Relaxed structures: Fm-3m NaF(100) on R-3m NaScO2(0001)

5 cells of NaF(100) on 6 of NaScO2(0001), with [011] along [11-20]; the film is strained by +2.0% and −1.8% in the plane and +0.2% along its normal. The learned potential PET-MAD placed the film on the substrate, for up to three pairs of terminations. DFT then relaxed up to 6 Å on each side of the interface, with the rest of the substrate held and the rest of the film rigid, and the same atoms of each slab alone.

The interface (40 F, 64 Na, 48 O and 24 Sc atoms), relaxed in r2SCAN+rVV10:
176
Lattice="-1.5775 2.7323 0 -14.1975 -8.1969 0 0 0 53.76" pbc="T T F"
Na -14.251 -4.588 7.317
Na -9.519 -1.856 7.317
Na -4.786 0.876 7.317
O -12.66 -5.489 8.619
O -7.928 -2.757 8.619
O -3.195 -0.024 8.619
O -14.166 -8.179 8.716
O -9.434 -5.447 8.716
O -4.701 -2.714 8.716
Sc -11.02 -6.362 9.681
Sc -6.287 -3.63 9.681
Sc -1.555 -0.897 9.681
Sc -14.213 -6.383 9.805
Sc -9.48 -3.65 9.805
Sc -4.748 -0.918 9.805
O -11.062 -4.566 10.842
O -6.33 -1.834 10.842
O -1.597 0.898 10.842
O -14.178 -4.544 10.867
O -9.445 -1.811 10.867
O -4.713 0.921 10.867
Na -12.611 -5.462 12.392
Na -11.051 -2.738 12.411
Na -7.879 -2.729 12.392
Na -6.318 -0.006 12.411
Na -3.146 0.003 12.392
Na -1.586 2.727 12.411
O -14.197 -6.375 13.979
O -11.042 -6.375 13.979
O -9.465 -3.643 13.979
O -6.31 -3.643 13.979
O -4.732 -0.911 13.979
O -1.577 -0.911 13.979
Sc -12.62 -7.286 15.089
Sc -11.043 -4.554 15.089
Sc -7.887 -4.554 15.089
Sc -6.31 -1.822 15.089
Sc -3.155 -1.822 15.089
Sc -1.577 0.911 15.089
O -12.62 -5.465 16.199
O -9.465 -5.465 16.199
O -7.888 -2.732 16.199
O -4.732 -2.732 16.199
O -3.155 0 16.199
O 0 0 16.199
Na -14.197 -6.375 17.766
Na -11.042 -6.375 17.766
Na -9.465 -3.643 17.766
Na -6.31 -3.643 17.766
Na -4.732 -0.911 17.766
Na -1.577 -0.911 17.766
O -12.62 -7.286 19.333
O -11.043 -4.554 19.333
O -7.887 -4.554 19.333
O -6.31 -1.822 19.333
O -3.155 -1.822 19.333
O -1.577 0.911 19.333
Sc -12.62 -5.465 20.443
Sc -9.465 -5.465 20.443
Sc -7.888 -2.732 20.443
Sc -4.732 -2.732 20.443
Sc -3.155 0 20.443
Sc 0 0 20.443
O -14.197 -6.375 21.553
O -11.042 -6.375 21.553
O -9.465 -3.643 21.553
O -6.31 -3.643 21.553
O -4.732 -0.911 21.553
O -1.577 -0.911 21.553
Na -14.176 -4.544 23.127
Na -11.006 -4.535 23.119
Na -9.452 -1.816 23.131
Na -6.279 -1.806 23.117
Na -4.71 0.922 23.149
Na -1.549 0.925 23.129
O -12.602 -5.459 24.685
O -15.714 -5.434 24.743
O -10.988 -2.705 24.7
O -7.869 -2.725 24.663
O -6.235 0.04 24.702
O -3.078 0.04 24.73
Sc -7.832 -0.883 25.733
Sc -14.134 -6.343 25.827
Sc -12.54 -3.601 25.758
Sc -3.104 1.847 25.796
Sc -9.429 -3.626 25.852
Sc -4.723 -0.909 25.877
O -11.015 -4.542 26.824
O -6.303 -1.821 26.813
O -9.384 -1.78 26.919
O -4.647 0.957 26.918
O -14.118 -4.514 26.957
O -1.506 0.948 26.986
Na -7.785 -2.68 28.226
Na -12.414 -5.353 28.29
Na -3.148 0.001 28.291
Na -15.641 -5.395 28.552
F -13.862 -6.195 29.834
Na -10.713 -2.562 30.168
F -11.364 -4.758 30.336
F -8.449 -3.079 30.321
F -3.09 0.009 30.376
Na -13.54 -4.189 30.632
F -5.772 -1.535 30.589
Na -5.168 0.633 30.568
Na -7.838 -0.905 30.667
F -10.693 -2.555 32.623
Na -2.736 0.215 32.585
Na -11.295 -4.723 32.739
Na -14.237 -6.423 32.768
F -13.533 -4.195 32.76
Na -8.508 -3.116 32.756
F -7.891 -0.938 32.832
F -5.029 0.713 32.797
F -2.132 2.387 32.818
Na -5.621 -1.45 32.861
F -11.291 -4.724 35.012
F -8.491 -3.107 35.036
Na -10.677 -2.548 35.047
Na -4.959 0.753 35.05
F -14.124 -6.36 35.056
Na -13.525 -4.192 35.058
F -5.638 -1.46 35.085
Na -7.836 -0.908 35.087
F -2.78 0.189 35.054
Na -2.171 2.363 35.053
Na -14.141 -6.37 37.344
Na -11.301 -4.73 37.344
F -13.51 -4.184 37.344
Na -8.462 -3.091 37.344
F -10.67 -2.544 37.344
Na -5.622 -1.452 37.344
F -7.831 -0.905 37.344
Na -2.783 0.188 37.344
F -4.991 0.734 37.344
F -2.152 2.374 37.344
F -14.141 -6.37 39.622
F -11.301 -4.73 39.622
Na -13.51 -4.184 39.622
F -8.462 -3.091 39.622
Na -10.67 -2.544 39.622
F -5.622 -1.452 39.622
Na -7.831 -0.905 39.622
F -2.783 0.188 39.622
Na -4.991 0.734 39.622
Na -2.152 2.374 39.622
Na -14.141 -6.37 41.899
Na -11.301 -4.73 41.899
F -13.51 -4.184 41.899
Na -8.462 -3.091 41.899
F -10.67 -2.544 41.899
Na -5.622 -1.452 41.899
F -7.831 -0.905 41.899
Na -2.783 0.188 41.899
F -4.991 0.734 41.899
F -2.152 2.374 41.899
F -14.135 -6.366 44.187
F -11.295 -4.726 44.187
Na -13.504 -4.18 44.193
F -8.456 -3.087 44.187
Na -10.665 -2.541 44.193
F -5.616 -1.448 44.187
Na -7.825 -0.901 44.193
F -2.777 0.192 44.187
Na -4.986 0.738 44.193
Na -2.146 2.377 44.193
Na -14.14 -6.371 46.466
Na -11.301 -4.731 46.466
F -13.509 -4.184 46.501
Na -8.461 -3.092 46.466
F -10.669 -2.544 46.501
Na -5.622 -1.452 46.466
F -7.83 -0.905 46.501
Na -2.782 0.187 46.466
F -4.99 0.735 46.501
F -2.151 2.374 46.501

The strained slab of Fm-3m NaF(100) alone (40 F and 40 Na atoms), relaxed in r2SCAN+rVV10:
80
Lattice="-1.5775 2.7323 0 -14.1975 -8.1969 0 0 0 30.24" pbc="T T F"
F -14 -6.314 7.112
F -11.16 -4.675 7.112
Na -13.368 -4.128 7.13
F -8.321 -3.035 7.111
Na -10.529 -2.489 7.128
F -5.482 -1.396 7.111
Na -7.69 -0.849 7.127
F -2.642 0.244 7.111
Na -4.851 0.79 7.127
Na -2.011 2.429 7.128
Na -14.001 -6.314 9.406
Na -11.16 -4.674 9.406
F -13.369 -4.128 9.411
Na -8.322 -3.036 9.406
F -10.529 -2.488 9.41
Na -5.482 -1.396 9.407
F -7.69 -0.849 9.41
Na -2.642 0.244 9.406
F -4.851 0.79 9.41
F -2.011 2.429 9.41
F -14 -6.314 11.699
F -11.16 -4.674 11.699
Na -13.369 -4.128 11.7
F -8.321 -3.035 11.699
Na -10.529 -2.488 11.7
F -5.481 -1.396 11.699
Na -7.69 -0.85 11.7
F -2.642 0.244 11.699
Na -4.85 0.79 11.7
Na -2.011 2.429 11.7
Na -13.999 -6.314 13.988
Na -11.159 -4.675 13.988
F -13.368 -4.128 13.988
Na -8.32 -3.035 13.988
F -10.528 -2.489 13.988
Na -5.48 -1.396 13.988
F -7.689 -0.849 13.988
Na -2.641 0.243 13.988
F -4.849 0.79 13.988
F -2.01 2.429 13.988
F -13.999 -6.314 16.265
F -11.159 -4.675 16.265
Na -13.368 -4.128 16.265
F -8.32 -3.035 16.265
Na -10.528 -2.489 16.265
F -5.48 -1.396 16.265
Na -7.689 -0.849 16.265
F -2.641 0.243 16.265
Na -4.849 0.79 16.265
Na -2.01 2.429 16.265
Na -13.999 -6.314 18.543
Na -11.159 -4.675 18.543
F -13.368 -4.128 18.543
Na -8.32 -3.035 18.543
F -10.528 -2.489 18.543
Na -5.48 -1.396 18.543
F -7.689 -0.849 18.543
Na -2.641 0.243 18.543
F -4.849 0.79 18.543
F -2.01 2.429 18.543
F -13.993 -6.31 20.83
F -11.153 -4.671 20.83
Na -13.362 -4.125 20.836
F -8.314 -3.031 20.83
Na -10.523 -2.485 20.836
F -5.474 -1.392 20.83
Na -7.683 -0.846 20.836
F -2.635 0.248 20.83
Na -4.844 0.793 20.836
Na -2.004 2.433 20.836
Na -13.998 -6.315 23.109
Na -11.159 -4.676 23.109
F -13.367 -4.128 23.145
Na -8.319 -3.036 23.109
F -10.527 -2.489 23.145
Na -5.48 -1.397 23.109
F -7.688 -0.849 23.145
Na -2.64 0.243 23.109
F -4.848 0.79 23.145
F -2.009 2.43 23.145
